Relaxed structures: amorphous Hf66Ti19Zr15 oxide

A learned potential made each cell by melting and quenching, and DFT then relaxed it at 0 K.

A cell of the glass, with its volume free (Hf22O66Ti6Zr5), relaxed in r2SCAN+rVV10:
99
Lattice="10.603 0 0 0 10.603 0 0 0 10.603" pbc="T T T"
O 9.884 4.506 0.078
Zr 6.068 9.42 0.295
O 6.933 7.257 0.484
O 9.307 2.005 0.601
O 6.713 2.425 0.691
O 1.801 6.619 0.671
O 8.079 10.124 0.732
Hf 2.27 10.464 0.742
Hf 2.89 4.877 0.799
O 9.927 6.942 1.037
O 4.408 0.183 1.052
O 4.498 5.917 1.134
O 1.843 2.918 1.217
O 0.434 9.493 1.209
O 7.527 4.802 1.627
Ti 8.26 0.995 1.956
O 4.446 2.799 1.963
O 2.823 8.896 1.957
Hf 5.84 6.713 2.242
Hf 1.087 7.813 2.17
O 5.562 8.738 2.155
Ti 8.954 6.06 2.386
O 2.335 0.659 2.715
O 6.541 0.894 2.65
Hf 6.337 3.19 2.683
O 2.5 4.815 2.794
Hf 4.266 10.127 3.04
O 8.389 2.568 3.114
Hf 2.701 2.724 3.147
O 9.986 4.892 3.211
O 9.819 7.722 3.3
O 8.816 10.516 3.406
O 7.541 6.637 3.489
O 5.707 4.888 3.569
O 1.81 7.196 3.94
O 4.649 7.035 3.99
O 0.956 2.321 4.247
O 3.782 1.368 4.443
Hf 9.796 3.337 4.5
Hf 3.122 5.732 4.514
Ti 9.489 9.026 4.489
O 5.75 9.874 4.486
O 6.162 2.484 4.591
O 0.616 9.541 4.582
Hf 7.228 0.678 4.708
O 3.228 9.418 4.705
O 3.502 3.762 4.796
Hf 1.992 0.393 5.035
Ti 6.687 5.625 5.022
O 8.287 4.804 5.432
O 8.789 1.796 5.579
Zr 4.961 8.372 5.584
O 1.493 5.587 5.817
O 8.167 9.633 5.796
O 6.546 7.18 5.917
Zr 1.377 7.766 5.899
Hf 4.654 2.623 5.971
O 9.954 7.86 6.135
O 3.42 7.172 6.284
O 6.225 0.914 6.534
O 10.273 3.641 6.479
O 5.881 4.432 6.462
O 0.752 0.8 6.59
O 3.448 1.039 6.984
O 1.999 9.257 7.149
Zr 9.682 1.693 7.35
O 3.293 3.967 7.329
O 4.736 9.279 7.444
Hf 1.353 4.528 7.545
Hf 8.444 4.784 7.481
Hf 8.624 8.577 7.536
Ti 5.187 0.467 7.869
O 7.902 6.693 7.969
O 10.144 5.422 8.205
Hf 1.931 0.442 8.282
O 5.224 2.407 8.3
O 1.777 6.664 8.338
O 9.258 10.493 8.311
O 0.84 2.495 8.399
Hf 4.949 4.444 8.365
O 4.879 6.437 8.413
Hf 3.365 7.967 8.427
O 8.583 3.014 8.555
O 7.177 8.793 8.999
O 6.921 4.864 9.238
O 10.001 8.124 9.168
Ti 6.482 7.044 9.312
O 5.831 0.417 9.595
O 2.433 9.397 9.581
O 1.584 4.547 9.726
O 3.037 1.291 9.804
Hf 0.255 6.303 9.903
O 4.837 8.25 9.914
O 0.643 0.645 10.063
O 4.205 3.897 10.155
Zr 9.742 9.8 10.25
Hf 0.496 2.812 10.402
Hf 4.776 1.979 10.548
Hf 8.05 3.698 10.531

A cell of the glass, with its volume free (Hf22O68Ti7Zr5), relaxed in r2SCAN+rVV10:
102
Lattice="10.6935 0 0 0 10.6935 0 0 0 10.6935" pbc="T T T"
Zr 0.307 3.044 0.036
Hf 7.539 7.203 0.033
O 0.832 6.99 0.625
Hf 5.689 0.1 0.731
O 4.063 9.495 0.738
O 4.142 1.498 0.922
O 9.229 3.744 0.925
O 4.002 4.488 0.891
O 7.459 1.185 0.972
O 9.008 6.674 1.327
O 3.666 7.101 1.309
O 10.335 1.317 1.43
Hf 2.187 5.574 1.417
O 6.679 9.037 1.421
O 10.356 9.373 1.693
O 1.623 3.351 1.883
O 6.887 3.682 1.952
O 6.65 6.308 2.103
Hf 8.448 5.029 2.327
O 2.208 10.432 2.406
Hf 5.167 4.834 2.503
Hf 10.523 7.531 2.46
O 0.319 5.405 2.561
Hf 3.501 8.795 2.57
Hf 3.198 1.489 2.697
Hf 8.185 1.886 2.739
Hf 0.29 0.114 2.949
O 4.799 0.006 2.954
O 1.891 7.6 3.066
O 4.331 3.051 3.298
O 3.11 5.355 3.315
Hf 6.784 8.275 3.288
O 9.477 3.285 3.407
Ti 0.536 3.716 3.424
O 8.821 8.097 3.531
O 9.047 0.307 3.638
O 1.178 1.875 3.829
O 4.831 7.979 3.77
O 6.817 1.783 4.056
O 8.712 5.487 4.21
O 5.638 4.856 4.476
Ti 2.022 6.304 4.593
O 6.924 9.833 4.623
O 0.18 7.224 4.726
O 0.959 9.997 4.729
O 3.469 1.156 4.824
Hf 5.502 0.588 4.913
O 0.935 4.696 4.995
Ti 8.953 6.929 5.182
O 7.035 7.239 5.164
Hf 4.099 3.452 5.262
Ti 8.583 10.468 5.45
Zr 1.504 1.118 5.849
Ti 5.723 6.178 5.814
O 10.042 0.912 5.902
O 3.675 5.361 5.857
O 2.404 7.497 5.923
O 2.312 3.021 6.167
Hf 0.81 8.643 6.241
O 9.363 8.925 6.188
O 5.39 2.371 6.256
O 7.625 0.721 6.734
O 9.364 3.563 6.742
O 9.326 6.244 6.824
O 5.223 10.518 6.818
Hf 0.607 3.966 6.982
O 6.553 5.252 7.06
O 4.839 7.362 7.097
O 1.807 10.266 7.147
Zr 9.253 1.669 7.706
O 0.688 2.014 7.707
O 1.428 5.616 7.671
Zr 3.414 6.008 7.796
O 7.388 8.339 7.856
Zr 8.317 4.99 8.036
Hf 5.822 1.546 8.072
O 0.289 8.024 8.149
Hf 5.545 9.012 8.052
Ti 9.099 8.557 8.34
O 7.576 2.828 8.414
O 9.479 10.39 8.519
O 3.854 1.536 8.571
O 3.968 4.349 8.603
Hf 2.348 0.193 8.987
O 10.256 4.394 9.002
O 3.666 9.33 8.972
O 9.063 6.733 9.294
Hf 0.491 6.334 9.417
O 6.083 10.593 9.42
O 2.656 6.952 9.463
O 9.438 1.859 9.84
O 5.614 7.599 9.845
O 5.699 2.557 9.976
O 1.921 1.967 10.142
Hf 3.693 3.057 10.113
O 7.386 5.082 10.061
O 0.941 10.161 10.133
O 8.622 8.89 10.263
O 1.596 4.659 10.377
Ti 3.909 7.971 10.353
Hf 7.584 3.077 10.484
Hf 9.813 10.538 10.622

A cell of the glass, with its volume free (Hf22O66Ti6Zr5), relaxed in r2SCAN+rVV10:
99
Lattice="10.6118 0 0 0 10.6118 0 0 0 10.6118" pbc="T T T"
O 7.299 2.157 0.008
O 2.019 7.72 0.062
O 7.739 7.629 0.243
O 6.577 4.563 0.318
Hf 9.576 6.908 0.301
O 4.638 1.761 0.415
O 10.073 10.594 0.605
Hf 5.904 7.993 0.747
Ti 4.964 3.622 0.797
Hf 0.166 4.136 0.911
O 9.655 2.444 1.147
O 9.065 5.199 1.318
Hf 4.003 10.496 1.31
O 3.734 4.767 1.485
O 10.61 8.231 1.478
O 3.933 8.443 1.613
O 1.437 5.776 1.759
O 6.035 9.833 1.764
Hf 2.031 7.952 2.135
O 6.042 6.543 2.166
Hf 7.355 4.9 2.412
O 5.845 3.39 2.455
O 2.024 9.945 2.53
Hf 10.01 9.897 2.569
O 8.432 0.698 2.894
Ti 9.528 2.215 2.988
O 0.285 3.783 2.954
O 8.318 8.843 3.101
O 4.263 0.684 3.152
O 2.786 2.711 3.158
O 0.277 0.981 3.349
Zr 2.279 4.703 3.332
O 2.909 6.84 3.546
O 8.419 3.521 3.612
Hf 6.725 10.172 3.644
O 9.094 6.121 3.825
Zr 2.256 0.902 3.904
Zr 4.893 6.57 3.922
Hf 4.744 2.676 4.151
O 4.097 4.632 4.199
O 6.593 5.342 4.232
O 5.715 8.412 4.282
O 0.119 8.706 4.254
O 6.345 1.328 4.641
Hf 8.884 7.87 4.76
Hf 9.856 4.548 4.93
O 1.287 5.009 5.054
O 3.44 1.724 5.479
O 10.525 2.73 5.494
O 7.601 9.501 5.544
O 1.652 10.468 5.597
O 5.656 3.488 5.873
Ti 6.694 5.036 6.031
O 5.123 6.425 6.073
O 7.667 6.815 6.059
O 1.91 7.454 6.112
Ti 0.925 8.853 6.089
O 4.427 9.751 6.175
O 8.198 3.947 6.263
Hf 6.999 2.035 6.434
Hf 5.887 8.453 6.407
O 8.804 1.194 6.636
O 10.095 5.912 6.617
O 9.754 8.618 6.694
Hf 3.174 0.377 6.959
Hf 1.546 5.611 6.968
O 3.329 4.506 7.203
Hf 10.444 2.245 7.42
O 6.472 0.333 7.473
Hf 8.396 10.06 7.648
O 1.64 1.526 7.835
O 0.906 3.927 7.911
Zr 8.687 6.831 7.876
O 6.592 5.337 8.04
O 4.689 7.923 7.974
O 7.334 8.368 7.991
Hf 4.618 5.878 8.148
O 1.943 9.36 8.057
O 6.571 2.763 8.348
O 4.149 1.492 8.365
Zr 2.756 3.091 8.613
O 2.587 6.466 8.589
O 10.115 0.331 8.666
O 9.233 2.803 9.112
O 9.959 8.075 9.229
O 8.676 5.473 9.344
Hf 5.943 1.012 9.429
Ti 7.546 3.965 9.416
Hf 3.409 8.537 9.384
O 4.19 4.349 9.614
O 7.775 10.608 9.578
Hf 0.598 9.633 9.796
O 4.999 9.743 10.06
O 0.445 5.648 10.178
O 4.544 6.873 10.197
Ti 8.928 1.311 10.274
O 1.859 3.565 10.46
Hf 2.574 5.656 10.546
O 2.448 10.219 10.478

A cell of the glass, with its volume free (Hf22O66Ti6Zr5), relaxed in r2SCAN+rVV10:
99
Lattice="10.5756 0 0 0 10.5756 0 0 0 10.5756" pbc="T T T"
O 7.444 0.626 0.116
O 8.72 5.674 0.132
O 4.659 9.285 0.169
Hf 2.456 5.23 0.353
O 4.941 1.639 0.488
O 6.7 3.72 0.744
O 2.552 1.227 0.773
O 9.201 2.842 0.815
O 6.944 8.289 0.766
O 0.991 7.027 0.888
Hf 4.957 7.396 0.943
Hf 1.165 10.47 1.238
Zr 6.165 10.226 1.29
O 0.816 4.58 1.467
Hf 7.477 5.178 1.723
O 3.107 3.63 1.791
Ti 8.674 8.418 1.841
Ti 3.998 1.952 2.146
O 5.733 6.002 2.224
O 3.013 6.254 2.297
O 10.391 8.989 2.296
Ti 9.398 2.442 2.528
O 0.227 1.192 2.591
O 8.569 6.854 2.562
O 2.368 9.206 2.554
Hf 1.208 7.59 2.747
O 5.067 0.361 2.766
O 4.934 8.352 2.816
O 7.698 9.687 2.838
O 5.257 2.887 3.006
O 7.9 1.607 3.217
O 8.315 4.112 3.249
Hf 1.975 4.476 3.254
O 2.794 0.965 3.567
O 0.121 3.351 3.683
O 0.625 5.918 3.822
Hf 4.723 6.547 3.924
Hf 3.878 9.781 3.929
Hf 6.702 2.938 4.325
Ti 8.174 0.024 4.548
Hf 1.058 1.557 4.509
O 5.927 4.888 4.567
O 9.809 0.452 4.826
O 2.356 3.15 4.753
O 3.236 5.434 4.821
O 3.286 7.97 4.819
Hf 9.84 4.79 5.001
O 5.944 7.201 5.391
O 0.567 8.091 5.438
O 8.598 6.365 5.568
O 5.27 10.035 5.554
O 7.409 1.401 5.689
O 5.091 2.404 5.65
O 7.971 3.96 5.847
O 7.991 9.157 5.834
O 1.588 0.336 6.038
Hf 3.762 3.841 6.106
Ti 6.853 5.616 6.071
O 10.471 3.177 6.175
Hf 2.158 7.027 6.226
O 0.56 5.664 6.399
Hf 9.512 7.951 6.505
Hf 6.089 8.581 6.936
Hf 5.744 1.035 6.984
O 5.39 4.716 7.025
Hf 8.681 2.696 7.368
O 2.923 5.411 7.406
O 2.633 2.835 7.461
Ti 0.985 0.151 7.682
O 6.819 6.633 7.708
O 4.428 7.64 7.747
Zr 1.126 4.175 7.765
O 1.937 8.122 7.924
O 10.123 1.242 8.006
O 10.287 9.336 8.005
O 5.061 10.023 8.059
O 7.505 1.123 8.19
O 9.5 6.95 8.287
O 5.02 2.124 8.524
O 9.848 3.873 8.542
O 7.494 8.943 8.48
O 2.582 0.389 8.642
O 7.386 3.614 8.564
Hf 4.778 5.79 8.604
Hf 3.488 9.064 9.053
Zr 8.88 10.432 9.257
O 1.027 5.682 9.409
Hf 7.833 7.184 9.49
Zr 3.214 2.203 9.612
Zr 0.523 7.712 9.575
O 1.517 3.363 9.807
O 3.939 4.314 9.789
Hf 6.573 2.385 9.905
O 6.055 6.294 10.14
O 3.518 6.916 10.12
O 1.786 9.186 10.277
O 9.268 8.45 10.44
O 10.282 0.318 10.542
Hf 10.186 4.29 10.466

A cell of the glass, with its volume free (Hf22O68Ti7Zr5), relaxed in r2SCAN+rVV10:
102
Lattice="10.7881 0 0 0 10.7881 0 0 0 10.7881" pbc="T T T"
O 10.442 3.534 0.057
O 7.095 6.698 0.302
O 5.562 10.166 0.296
Ti 3.396 4.601 0.433
Ti 6.677 8.736 0.367
Zr 5.541 1.461 0.466
O 4.846 3.394 0.738
O 0.278 9.022 0.741
O 1.695 0.968 0.791
O 2.916 8.906 0.756
Ti 9.52 4.98 0.868
O 2.456 6.239 1.036
O 10.221 6.687 1.006
Hf 1.011 2.732 1.254
O 7.296 1.508 1.435
O 8.083 9.512 1.531
Ti 8.756 0.567 1.637
O 7.986 4.666 1.708
Hf 1.556 10.125 1.859
O 4.67 5.454 2.036
O 5.558 7.941 1.964
O 10.142 1.912 2.13
O 2.624 3.596 2.086
Hf 6.649 6.124 2.241
Hf 3.636 7.436 2.212
Hf 9.675 8.345 2.165
O 4.771 1.266 2.416
O 10.758 4.396 2.396
O 10.404 10.209 2.729
Hf 4.427 3.297 2.946
O 8.058 7.366 2.966
O 2.11 8.564 3.095
O 1.706 0.531 3.672
O 6.355 2.822 3.807
O 8.442 0.571 3.879
Hf 10.432 1.138 3.937
O 10.404 7.738 3.986
Ti 10.736 4.413 4.216
O 6.562 5.4 4.155
Hf 5.682 0.796 4.273
O 3.629 7.081 4.265
O 3.948 4.411 4.533
O 9.078 5.227 4.523
Ti 7.694 3.802 4.639
O 3.868 1.912 4.741
O 1.212 5.571 4.717
O 9.321 2.834 4.784
Zr 1.496 7.576 4.812
O 6.645 9.903 4.875
O 0.937 2.903 5.012
Zr 8.474 7.186 4.981
O 4.239 10.211 5.116
Ti 2.623 0.291 5.256
Zr 4.951 6.095 5.417
O 6.551 7.435 5.705
O 10.324 0.457 5.801
O 1.697 9.561 5.886
Hf 8.263 10.78 5.889
Hf 3.039 3.384 6.047
O 9.039 8.858 5.993
O 6.436 1.342 6.081
O 7.203 3.954 6.399
Hf 5.505 9.13 6.495
O 2.067 1.453 6.701
Hf 10.627 2.173 6.795
O 9.18 6.538 6.844
O 1.476 7.249 6.849
O 4.144 4.976 6.902
O 4.325 7.441 6.965
O 8.635 1.552 7.449
O 9.962 3.992 7.362
O 1.863 4.192 7.529
O 7.281 9.802 7.493
O 4.205 2.489 7.67
Hf 6.213 2.514 7.727
Hf 1.047 9.152 7.836
Hf 8.308 5.052 7.877
O 4.584 10.086 7.938
Hf 2.811 6.189 7.957
Hf 8.806 8.236 8.02
O 9.944 10.082 8.1
O 7.244 6.829 8.286
O 0.526 2.121 8.68
Hf 2.564 1.708 8.819
O 6.604 4.288 8.839
O 2.051 10.53 8.884
Hf 0.342 4.185 9.049
O 10.625 7.906 8.976
Hf 8.401 0.252 9.081
O 2.526 8.086 9.058
O 6.679 1.445 9.357
O 1.372 5.814 9.437
O 9.31 5.211 9.618
Hf 5.945 6.163 9.581
O 4.014 5.478 9.679
Hf 3.918 9.657 9.721
O 7.926 9.093 9.787
O 5.246 8.032 9.878
O 3.93 0.977 10.071
O 2.218 3.385 10.277
Zr 1.202 7.486 10.599
O 9.344 0.644 10.725

A cell of the glass, with its volume free (Hf22O66Ti6Zr5), relaxed in r2SCAN+rVV10:
99
Lattice="10.5789 0 0 0 10.5789 0 0 0 10.5789" pbc="T T T"
O 5.038 0.585 0.191
O 2.896 6.296 0.216
O 5.604 5.372 0.384
O 9.485 8.958 0.38
Ti 7.413 5.022 0.478
Ti 1.564 7.739 0.523
O 1.256 10.014 0.477
O 3.328 8.668 0.741
O 8.448 0.765 0.991
O 0.265 1.697 1.095
O 7.9 3.4 1.087
Hf 3.887 4.531 1.348
O 6.296 7.954 1.397
O 0.524 6.842 1.606
Zr 7.927 9.352 1.646
O 2.009 3.774 1.689
O 5.029 3.049 2
Hf 5.207 1.129 2.102
Zr 8.938 2.231 2.347
O 7.63 5.766 2.271
Hf 1.27 0.332 2.391
O 3.254 0.86 2.392
O 4.152 6.255 2.37
O 10.063 3.944 2.696
Zr 9.618 6.076 2.753
O 6.688 10.367 2.858
O 8.947 8.039 3.016
O 9.908 0.214 3.139
Zr 5.871 6.87 3.054
O 1.311 9 3.285
Ti 1.264 3.899 3.464
O 4.795 8.677 3.636
O 1.321 1.979 3.737
O 7.516 2.272 3.761
O 0.807 5.708 3.962
O 3.147 3.89 4.079
O 5.129 1.047 4.244
O 5.957 5.012 4.296
Hf 2.948 8.348 4.38
Hf 10.033 9.14 4.388
Hf 3.233 1.836 4.589
Hf 6.188 9.732 4.79
O 2.867 10.404 4.822
O 8.941 5.555 4.873
O 6.772 7.469 4.859
O 3.558 6.582 5.03
Ti 6.431 2.294 5.221
O 8.199 9.635 5.156
O 0.844 3.841 5.473
Ti 7.16 5.676 5.473
O 10.537 7.508 5.537
Hf 4.269 4.884 5.562
Ti 0.046 5.562 5.756
O 4.643 2.786 5.903
O 6.769 0.843 6.249
O 7.168 3.71 6.23
O 10.56 9.999 6.213
O 2.264 8.41 6.316
O 4.81 9.203 6.268
O 2.401 1.65 6.568
O 9.219 1.834 6.661
O 5.888 5.95 6.773
Hf 3.053 10.218 6.837
Zr 0.506 2.569 7.046
Hf 8.672 10.502 6.958
O 9.706 4.248 7.328
O 3.679 4.602 7.425
O 0.986 6.058 7.388
Hf 0.564 8.273 7.469
Hf 5.491 7.755 7.631
O 7.102 9.239 7.77
O 9.238 7.168 7.87
Hf 7.864 2.932 7.967
O 4.28 0.629 8.122
Hf 3.849 2.701 8.257
O 1.766 3.5 8.308
O 1.942 9.751 8.444
O 9.715 9.591 8.538
O 5.918 2.487 8.602
O 3.942 6.911 8.6
O 8.073 1.017 8.787
Hf 2.452 5.543 8.85
Hf 9.799 5.531 8.926
Hf 6.141 0.268 9.06
O 10.565 1.918 9.089
O 4.786 9.102 9.216
O 8.099 4.387 9.282
O 6.501 7.155 9.267
O 0.971 7.409 9.405
Hf 8.273 8.17 9.406
O 2.735 1.634 9.82
O 3.444 3.981 9.978
O 0.69 4.839 10.04
Hf 3.185 10.267 10.008
Hf 9.892 0.331 10.213
O 7.162 9.614 10.313
Hf 1.354 2.967 10.38
O 8.751 6.398 10.529
Hf 4.784 7.371 10.569
